Relaxed surfaces of La4IrTe3 (Cmmm)

Miller indices refer to the conventional cell with roughly a = 9.3 Å, b = 12.8 Å, c = 4.4 Å. A slab's termination, or an adsorbate's site, needn't be the most stable one. Unless it was free, the lattice is the bulk crystal's, which may come from another functional.

A (010) slab (2 Ir, 8 La and 6 Te atoms), relaxed in RPBE with the first 8 atoms held:
16
Lattice="4.4527 0 0 0 9.4144 0 0 0 25.6358" pbc="T T F"
La 2.226 4.707 10.789
Te 0 2.354 11.061
Te 0 7.061 11.061
La 2.226 0 11.333
Ir 2.226 0 14.302
La 0 2.007 14.302
Te 2.226 4.707 14.302
La 0 7.407 14.302
Te 2.226 0 7.904
La 0 2.717 7.881
La 0 6.697 7.881
Ir 2.226 4.707 8
La 2.226 0 17.06
La 2.226 4.707 17.388
Te 0 2.387 17.774
Te 0 7.027 17.774

A (010) slab with N added as an adsorbate (4 Ir, 16 La, 1 N and 12 Te atoms), relaxed in RPBE with the first 18 atoms held:
33
Lattice="8.9054 0 0 0 9.4144 0 0 0 25.6358" pbc="T T F"
Te 0 2.387 6.612
Te 4.453 2.387 6.612
Te 0 7.027 6.612
Te 4.453 7.027 6.612
La 2.226 4.707 6.998
La 6.679 4.707 6.998
La 2.226 0 7.326
La 6.679 0 7.326
Ir 2.226 0 10.083
Ir 6.679 0 10.083
La 0 2.007 10.083
La 4.453 2.007 10.083
Te 2.226 4.707 10.083
Te 6.679 4.707 10.083
La 0 7.407 10.083
La 4.453 7.407 10.083
La 2.226 0 13.052
La 6.679 0 13.052
Te 4.453 2.359 13.335
Te 4.453 7.055 13.334
Te 0 2.374 13.375
Te 0 7.04 13.374
La 2.253 4.707 13.717
La 6.652 4.707 13.717
Ir 2.203 4.708 16.408
Ir 6.703 4.708 16.408
Te 2.299 -0.001 16.524
Te 6.606 -0.001 16.524
La 4.453 2.845 16.533
La 4.453 6.57 16.532
La 0 2.531 16.674
La 0 6.885 16.673
N 0 4.708 17.147

A (010) slab with N added as an adsorbate (4 Ir, 16 La, 1 N and 12 Te atoms), relaxed in RPBE with the first 18 atoms held:
33
Lattice="8.9054 0 0 0 9.4144 0 0 0 25.6358" pbc="T T F"
Te 0 2.387 6.612
Te 4.453 2.387 6.612
Te 0 7.027 6.612
Te 4.453 7.027 6.612
La 2.226 4.707 6.998
La 6.679 4.707 6.998
La 2.226 0 7.326
La 6.679 0 7.326
Ir 2.226 0 10.083
Ir 6.679 0 10.083
La 0 2.007 10.083
La 4.453 2.007 10.083
Te 2.226 4.707 10.083
Te 6.679 4.707 10.083
La 0 7.407 10.083
La 4.453 7.407 10.083
La 2.226 0 13.052
La 6.679 0 13.052
Te 4.498 2.37 13.322
Te 8.861 2.37 13.322
Te 0.02 7.055 13.421
Te 4.433 7.055 13.421
La 2.226 4.637 13.597
La 6.679 4.754 13.877
Te 2.226 0.182 16.42
Ir 2.226 4.491 16.378
La 0.08 2.684 16.515
La 4.373 2.684 16.515
Ir 6.679 4.727 16.454
Te 6.679 0.084 16.58
La 0.206 6.942 16.737
La 4.246 6.942 16.737
N 2.226 6.267 17.37

A (010) slab with N added as an adsorbate (4 Ir, 16 La, 1 N and 12 Te atoms), relaxed in RPBE with the first 18 atoms held:
33
Lattice="8.9054 0 0 0 9.4144 0 0 0 25.6358" pbc="T T F"
Te 0 2.387 6.612
Te 4.453 2.387 6.612
Te 0 7.027 6.612
Te 4.453 7.027 6.612
La 2.226 4.707 6.998
La 6.679 4.707 6.998
La 2.226 0 7.326
La 6.679 0 7.326
Ir 2.226 0 10.083
Ir 6.679 0 10.083
La 0 2.007 10.083
La 4.453 2.007 10.083
Te 2.226 4.707 10.083
Te 6.679 4.707 10.083
La 0 7.407 10.083
La 4.453 7.407 10.083
La 2.226 0 13.052
La 6.679 0 13.052
Te 4.444 2.34 13.335
Te 4.444 7.075 13.335
Te 8.901 2.393 13.375
Te 8.901 7.021 13.375
La 6.607 4.707 13.817
La 2.245 4.707 13.896
N 1.301 4.707 16.163
Ir 6.402 4.707 16.456
Te 2.194 0 16.57
Te 6.913 0 16.633
La 4.601 2.319 16.574
La 0.027 2.854 16.572
Ir 3.378 4.707 16.577
La 0.027 6.56 16.572
La 4.601 7.095 16.574

A (010) slab (4 Ir, 16 La and 12 Te atoms), relaxed in RPBE with the first 18 atoms held:
32
Lattice="8.9054 0 0 0 9.4144 0 0 0 25.6358" pbc="T T F"
Te 0 2.387 6.612
Te 4.453 2.387 6.612
Te 0 7.027 6.612
Te 4.453 7.027 6.612
La 2.226 4.707 6.998
La 6.679 4.707 6.998
La 2.226 0 7.326
La 6.679 0 7.326
Ir 2.226 0 10.083
Ir 6.679 0 10.083
La 0 2.007 10.083
La 4.453 2.007 10.083
Te 2.226 4.707 10.083
Te 6.679 4.707 10.083
La 0 7.407 10.083
La 4.453 7.407 10.083
La 2.226 0 13.052
La 6.679 0 13.052
Te -0.001 2.36 13.332
Te 4.453 2.358 13.332
Te -0.001 7.054 13.332
Te 4.453 7.056 13.332
La 2.226 4.707 13.681
La 6.675 4.707 13.661
Ir 2.227 4.707 16.41
Ir 6.678 4.707 16.428
Te 2.235 0 16.5
Te 6.687 0 16.498
La 0.004 2.694 16.52
La 4.476 2.699 16.521
La 0.004 6.72 16.52
La 4.476 6.715 16.521

A (201) slab with N added as an adsorbate (3 Ir, 12 La, 1 N and 9 Te atoms), relaxed in RPBE with the first 15 atoms held:
25
Lattice="9.1654 0 0 -0.004 9.1654 0 0 0 22.5852" pbc="T T F"
Te 5.682 1.089 6.571
Te 1.086 5.683 6.571
Te 1.067 1.068 6.707
La 7.632 3.731 6.879
La 3.728 7.634 6.879
La 7.845 7.848 6.919
Ir 5.739 5.742 7.028
La 3.446 3.448 7.306
La 5.663 1.337 10.043
Ir 3.499 3.501 10.043
Te 8.082 3.501 10.043
La 5.605 5.607 9.954
La 1.335 5.664 10.043
Te 3.497 8.083 10.043
Te 8.08 8.083 10.043
La 1.42 1.373 10.093
La 3.481 3.518 12.82
Ir 1.637 1.229 12.935
La 3.3 8.377 13.214
Te 5.716 1.283 13.432
La 8.233 3.258 13.382
Te 5.826 5.915 13.444
La 8.226 8.434 13.353
Te 1.186 5.855 13.481
N 9.025 1.267 13.894

A (201) slab with N added as an adsorbate (3 Ir, 12 La, 1 N and 9 Te atoms), relaxed in RPBE with the first 15 atoms held:
25
Lattice="9.1654 0 0 -0.004 9.1654 0 0 0 22.5852" pbc="T T F"
Te 5.682 1.089 6.571
Te 1.086 5.683 6.571
Te 1.067 1.068 6.707
La 7.632 3.731 6.879
La 3.728 7.634 6.879
La 7.845 7.848 6.919
Ir 5.739 5.742 7.028
La 3.446 3.448 7.306
La 5.663 1.337 10.043
Ir 3.499 3.501 10.043
Te 8.082 3.501 10.043
La 5.605 5.607 9.954
La 1.335 5.664 10.043
Te 3.497 8.083 10.043
Te 8.08 8.083 10.043
La 1.219 1.193 9.827
Ir 2.503 2.033 12.058
N 1.041 0.8 13.112
La 9.11 2.936 13.123
La 4.038 3.911 13.118
La 8.523 8.392 13.174
La 3.274 8.695 13.197
Te 5.897 6.423 13.395
Te 6.19 1.459 13.62
Te 1.425 5.917 13.58

A (201) slab (3 Ir, 12 La and 9 Te atoms), relaxed in RPBE with the first 15 atoms held:
24
Lattice="9.1654 0 0 -0.004 9.1654 0 0 0 22.5852" pbc="T T F"
Te 5.682 1.089 6.571
Te 1.086 5.683 6.571
Te 1.067 1.068 6.707
La 7.632 3.731 6.879
La 3.728 7.634 6.879
La 7.845 7.848 6.919
Ir 5.739 5.742 7.028
La 3.446 3.448 7.306
La 5.663 1.337 10.043
Ir 3.499 3.501 10.043
Te 8.082 3.501 10.043
La 5.605 5.607 9.954
La 1.335 5.664 10.043
Te 3.497 8.083 10.043
Te 8.08 8.083 10.043
La 1.394 1.394 10.128
La 3.554 3.555 12.781
Ir 1.26 1.259 13.058
La 8.53 3.266 13.208
La 8.318 8.321 13.167
La 3.269 8.525 13.207
Te 5.928 5.936 13.374
Te 5.911 1.316 13.513
Te 1.312 5.91 13.513

A (010) slab (2 Ir, 8 La and 6 Te atoms), relaxed in r2SCAN+rVV10 with the first 8 atoms held:
16
Lattice="4.3612 0 0 0 9.2356 0 0 0 25.4517" pbc="T T F"
Te 2.181 0 11.185
La 0 2.705 11.185
Ir 2.181 4.618 11.185
La 0 6.531 11.185
La 2.181 4.618 14.266
Te 0 2.309 14.409
Te 0 6.927 14.409
La 2.181 0 14.551
Te 0 2.282 7.732
Te 0 6.954 7.732
La 2.181 0 8.129
La 2.181 4.618 8.355
Ir 2.181 0 17.409
La 0 1.92 17.57
Te 2.181 4.618 17.574
La 0 7.315 17.57

A (150) slab (10 Ir, 40 La and 30 Te atoms), relaxed in r2SCAN+rVV10:
80
Lattice="8.7224 0 0 0 23.972 0 0 0 28.0576" pbc="T T F"
Te 4.359 11.982 7.722
Te 6.531 23.529 7.94
La 4.582 21.09 8.62
La 8.484 21.097 8.619
Te 4.378 7.494 8.834
Te 8.713 7.526 8.808
La 2.237 9.973 8.909
La 6.493 9.991 8.917
Ir 6.538 19.377 9.287
Ir 2.18 19.497 9.355
La 2.175 5.42 9.801
La 4.397 17.553 9.779
La 8.696 17.574 9.77
La 6.553 5.413 9.869
Te 0.02 3.136 10.07
Te 4.345 3.147 10.086
Te 2.16 15.212 10.498
Te 6.564 15.203 10.542
La 4.352 12.73 10.838
La 6.541 0.926 10.881
La 0.007 12.712 11.016
La 2.181 1.064 11.293
Ir 2.194 10.687 11.485
Ir 6.53 10.694 11.491
Te 0.021 22.647 11.477
Te 4.337 22.65 11.477
La 8.721 8.76 11.949
La 2.183 20.324 11.881
La 4.366 8.683 11.983
La 6.536 20.386 12.122
Te 2.171 6.172 12.794
Te 6.552 6.194 12.865
Te 0.001 18.211 12.9
Te 4.358 18.205 12.915
La 4.374 3.571 13.496
La 8.71 3.565 13.495
La 2.17 16.024 13.78
La 6.551 16.025 13.79
Ir 6.542 1.712 14.003
Te 4.36 13.719 13.99
Ir 2.181 1.755 14.054
Te 8.721 13.72 14.067
La 2.19 11.414 14.268
La 6.531 11.414 14.278
La 0.013 23.868 14.561
La 4.349 23.874 14.563
Te 8.719 9.234 15.142
Te 4.362 9.228 15.158
Te 2.191 21.245 15.193
Te 6.532 21.267 15.264
La 2.175 7.053 15.935
La 4.36 18.679 16.108
La 0.004 18.756 16.075
La 6.544 7.114 16.177
Te 4.382 4.792 16.581
Te 8.699 4.789 16.581
Ir 2.168 16.744 16.567
Ir 6.555 16.752 16.572
La 6.543 2.403 16.765
La 4.368 14.726 17.042
La 2.18 2.541 17.177
La 8.714 14.709 17.22
Te 2.203 12.236 17.516
Te 6.521 12.227 17.56
Te 4.381 0.331 17.988
Te 8.706 0.32 17.972
La 2.192 22.026 18.189
La 0.036 9.886 18.279
La 4.335 9.865 18.287
La 6.536 22.019 18.257
Ir 6.542 7.942 18.703
Ir 2.176 8.062 18.771
La 2.132 17.448 19.14
La 6.598 17.466 19.149
Te 0.017 19.945 19.223
Te 4.352 19.912 19.25
La 0.221 6.349 19.437
La 4.123 6.342 19.439
Te 2.17 3.91 20.118
Te 8.721 15.456 20.336

A (110) slab (4 Ir, 16 La and 12 Te atoms), relaxed in r2SCAN+rVV10:
32
Lattice="7.9296 0 0 0 8.7224 0 0 0 30.6559" pbc="T T F"
Te 3.989 4.493 7.782
Te 0.003 1.97 8.006
La 2.68 2.289 9.561
La 6.329 4.038 9.91
La 3.264 6.524 10.027
La 6.419 0.167 10.097
Te 1.351 0.003 11.504
Te 1.295 4.414 11.476
Ir 5.227 2.158 11.592
Ir 5.328 6.522 11.605
La 4.088 0.128 13.192
La 4.08 4.289 13.205
La 7.606 6.559 13.221
La 7.794 2.205 13.376
Te 6.519 0.024 15.327
Te 6.513 4.385 15.329
Te 2.525 6.559 15.276
Te 2.577 2.198 15.38
La 5.238 6.566 17.279
La 5.426 2.198 17.435
La 1.015 4.489 17.464
La 1.022 8.651 17.451
Ir 7.704 2.161 19.051
Ir 7.805 6.519 19.064
Te 3.807 0.053 19.18
Te 3.751 4.364 19.152
La 1.839 2.163 20.629
La 6.613 4.528 20.559
La 6.703 8.4 20.746
La 2.422 6.651 21.095
Te 5.099 6.331 22.65
Te 1.114 0.132 22.874

A (311) slab (5 Ir, 20 La and 15 Te atoms), relaxed in r2SCAN+rVV10 with the first 14 atoms held:
40
Lattice="9.0498 0 0 -1.968 11.6226 0 0 0 27.9826" pbc="T T F"
La 5.568 3.758 11.823
La 1.346 3.731 12.113
Te 3.474 1.459 12.757
Te 7.999 1.459 12.757
La 3.634 10.809 13.401
La -0.588 10.782 13.691
Ir 1.439 8.728 13.991
Te 5.964 8.728 13.991
La 3.466 6.675 14.291
La -0.755 6.648 14.581
Te 1.372 4.376 15.226
Te 5.897 4.376 15.226
La 3.5 2.103 15.87
La 8.328 2.076 16.16
Te 5.617 7.092 7.696
La 7.25 4.494 8.387
Te 1.023 2.886 8.767
La 3.46 5.12 8.982
Ir 5.533 2.809 9.192
La 3.548 0.964 9.625
La 7.801 0.778 9.725
Te 3.592 10.181 10.109
Te -0.842 10.201 10.296
La 5.754 7.922 10.762
Te -0.967 5.797 11.322
La 1.489 7.992 11.383
Ir 3.513 5.842 11.544
Te 5.836 0.06 16.471
Ir -0.659 11.609 16.453
La 1.382 9.595 16.842
La 6.118 9.508 17.039
Te 3.748 7.225 17.653
Te -0.77 7.342 17.91
La 6.144 5.01 18.256
La 1.174 4.851 18.362
Ir 8.233 2.977 18.805
La 1.449 0.753 19.015
Te 3.753 3.081 19.096
La 6.2 1.138 19.451
Te 1.999 10.613 19.973

A (311) slab (10 Ir, 40 La and 30 Te atoms), relaxed in r2SCAN+rVV10:
80
Lattice="9.0498 0 0 -3.936 23.2453 0 0 0 27.9826" pbc="T T F"
Te 1.652 21.604 7.731
Te -2.981 21.381 7.994
La 5.121 7.44 8.537
La 3.703 19.404 8.457
Te 7.92 5.856 8.797
Te -2.916 17.267 8.815
La -0.515 19.605 8.895
La 1.372 7.962 9.093
Ir 1.667 17.275 9.198
Ir 3.375 5.791 9.263
La -0.415 15.483 9.615
La 3.583 15.498 9.639
La 1.38 3.906 9.662
La 5.611 3.807 9.799
Te 1.541 13.034 10.023
Te 3.446 1.511 10.13
Te 6.103 13.118 10.212
Te 8.016 1.618 10.328
La 1.745 22.542 10.725
La 3.688 10.887 10.908
La -2.563 22.408 11.02
La -0.597 10.897 11.338
Te 5.972 8.749 11.396
Ir -0.505 20.373 11.521
Te 3.987 20.362 11.501
Ir 1.405 8.816 11.609
La 1.484 18.375 11.946
La 3.386 6.802 12.022
La -2.702 18.263 12.031
La -0.781 6.697 12.094
Te -0.574 15.992 12.724
Te 3.957 16 12.726
Te 1.352 4.386 12.796
Te 5.818 4.442 12.837
La 1.563 13.745 13.392
La 3.226 1.854 13.45
La 6.394 13.648 13.61
La 8.201 2.19 13.723
Ir 1.305 0.023 13.991
Te 5.83 0.023 13.991
Ir -0.663 11.645 13.991
Te 3.862 11.645 13.991
La -0.476 21.101 14.259
La 1.33 9.643 14.372
La 4.499 21.437 14.533
La 6.162 9.546 14.591
Te 1.907 18.848 15.146
Te -2.677 18.905 15.186
Te -0.751 7.299 15.259
Te 3.767 7.291 15.257
La -0.545 16.594 15.889
La 6.241 4.916 16.037
La 1.377 5.028 15.952
La 4.339 16.489 15.961
Ir 6.32 14.474 16.373
Te 3.738 2.929 16.482
Ir 8.229 2.917 16.462
La -0.728 12.394 16.645
Te 1.753 14.542 16.586
La 1.238 0.883 16.962
La 4.037 12.404 17.075
La 5.979 0.749 17.258
Te -0.291 21.673 17.654
Te 1.621 10.173 17.77
Te 4.279 21.779 17.852
Te 6.183 10.257 17.96
La 2.114 19.484 18.183
La 4.142 7.793 18.344
La -2.705 19.385 18.32
La -0.911 7.808 18.368
Ir 4.349 17.499 18.72
Ir 6.057 6.016 18.784
La 6.353 15.329 18.89
La 8.239 3.686 19.087
Te 1.591 6.024 19.168
Te -0.195 17.435 19.186
La 2.603 15.85 19.446
La 4.021 3.887 19.526
Te 1.656 1.91 19.988
Te 6.073 1.687 20.252

A (151) slab (5 Ir, 20 La and 15 Te atoms), relaxed in r2SCAN+rVV10 with the first 16 atoms held:
40
Lattice="10.2135 0 0 0.4512 11.7794 0 0 0 27.5097" pbc="T T F"
La 1.382 8.287 11.716
Ir 3.245 3.301 12.136
Te 8.577 9.19 12.136
La 5.558 10.093 12.557
La 0.583 4.267 12.768
Te 7.42 4.951 13.215
Te 2.539 10.841 13.215
La 4.043 5.635 13.662
La 9.734 11.588 13.874
Te 6.263 0.712 14.294
Ir 1.382 6.601 14.294
La 3.245 1.615 14.715
La 8.935 7.568 14.926
Te 0.226 2.362 15.373
Te 5.558 8.252 15.373
La 2.181 8.936 15.821
Ir 7.332 8.806 8.122
La 4.774 9.882 8.687
Te 1.434 10.165 9.032
La 8.315 10.957 9.469
Te 0.296 5.82 9.819
La 3.2 4.734 9.858
La 7.574 7.107 9.963
Ir 5.088 0.099 10.16
La 2.344 0.892 10.668
Te 4.472 7.483 10.909
Te 9.265 1.656 11.158
La 6.001 2.351 11.596
La 7.391 3.255 15.808
Ir 9.694 9.873 16.484
Te 4.437 4.04 16.651
La 1.399 5.09 16.686
La 6.924 10.64 17.009
Te 3.707 11.575 17.363
La 0.155 0.152 17.697
Te 8.503 5.495 17.748
La 5.486 6.707 18.089
Te 2.485 7.326 18.805
La 9.622 8.209 18.865
Te 6.739 9.042 19.785

A (150) slab (5 Ir, 20 La and 15 Te atoms), relaxed in r2SCAN+rVV10 with the first 14 atoms held:
40
Lattice="4.3612 0 0 0 23.972 0 0 0 27.3304" pbc="T T F"
Ir 2.181 10.629 11.545
Te 0 22.615 11.545
La 2.181 20.353 12.029
La 0 8.786 12.06
Te 2.181 6.181 12.787
Te 0 18.167 12.787
La 0 3.576 13.514
La 2.181 15.982 13.545
Ir 2.181 1.733 14.029
Te 0 13.719 14.029
La 2.181 11.457 14.513
La 0 23.863 14.543
Te 0 9.272 15.271
Te 2.181 21.258 15.271
Te 0 11.994 7.828
Te 2.181 23.522 8.032
La 0 21.318 8.612
Te 0 7.529 8.92
La 2.181 10.038 8.905
Ir 2.181 19.468 9.349
La 0 17.628 9.665
La 2.181 5.386 9.818
Te 0 3.15 10.113
Te 2.181 15.225 10.382
La 2.181 0.925 10.903
La 0 12.712 10.881
La 0 18.706 16.016
La 2.181 7.094 16.109
Ir 2.181 16.769 16.49
Te 0 4.78 16.741
La 2.181 2.406 16.797
La 0 14.789 17.005
Te 2.181 12.371 17.705
Te 0 0.356 18.014
La 2.181 22.031 18.235
La 0 9.975 18.369
Ir 2.181 8.078 18.83
La 2.181 17.501 19.021
Te 0 19.939 19.243
La 0 6.617 19.516

A (221) slab (4 Ir, 16 La and 12 Te atoms), relaxed in r2SCAN+rVV10 with the first 16 atoms held:
32
Lattice="7.9296 0 0 2.5512 11.5087 0 0 0 25.9045" pbc="T T F"
Te 3.965 0 10.728
La 2.736 2.931 10.665
Te 1.276 5.754 10.728
La 7.745 8.577 10.791
La 6.355 4.74 11.907
Te 7.93 1.653 12.151
Ir 5.24 7.407 12.151
La 4.126 10.074 12.394
La 2.736 6.237 13.51
La 5.194 0.374 13.636
Te 3.965 3.305 13.573
Te 9.205 9.06 13.573
La 6.355 8.045 14.752
Te 7.93 4.958 14.996
Ir 5.24 10.712 14.996
La 1.575 1.871 15.239
Te 1.177 2.367 7.696
Te 6.436 8.165 7.704
La 5.053 10.993 8.096
La 7.209 5.01 8.194
Te 2.488 9.819 9.339
La 6.587 1.361 9.4
Ir 5.243 4.015 9.378
La 4.161 6.964 9.754
La 2.672 9.561 16.296
La 5.019 3.646 16.489
Te 4.025 6.675 16.63
Te 6.719 0.938 16.705
La 6.433 11.113 17.331
Ir 2.796 2.787 17.642
La 1.566 5.102 17.694
Te 8.03 8.24 17.774

A (041) slab (4 Ir, 16 La and 12 Te atoms), relaxed in r2SCAN+rVV10 with the first 12 atoms held:
32
Lattice="9.2356 0 0 -4.6178 10.8459 0 0 0 25.8938" pbc="T T F"
La 2.705 3.507 11.708
La 6.531 3.507 11.708
Te -2.309 8.93 11.708
Te 2.309 8.93 11.708
La 0 10.769 12.89
Te 0 5.261 13.004
Ir 4.618 5.261 13.004
La 4.618 10.599 13.119
Te 2.309 1.592 14.3
Te 6.927 1.592 14.3
La -2.705 7.015 14.3
La 2.705 7.015 14.3
Te 4.618 9.153 7.829
La 4.618 3.457 8.25
Te 2.27 5.318 8.931
Te 6.966 5.318 8.931
La 2.291 0.085 9.129
La 6.945 0.085 9.129
Ir 0 9.819 10.068
Ir 4.618 1.772 10.274
La 0 7.09 10.27
La 4.618 7.143 10.315
Te 0 1.799 10.622
La 4.618 3.61 15.321
Te 0 8.83 15.532
La 0 3.447 15.586
Ir 4.618 8.736 15.673
La -2.618 10.275 16.644
La 2.618 10.275 16.644
Te 2.261 5.046 17.087
Te 6.975 5.046 17.087
La 4.618 6.89 17.862
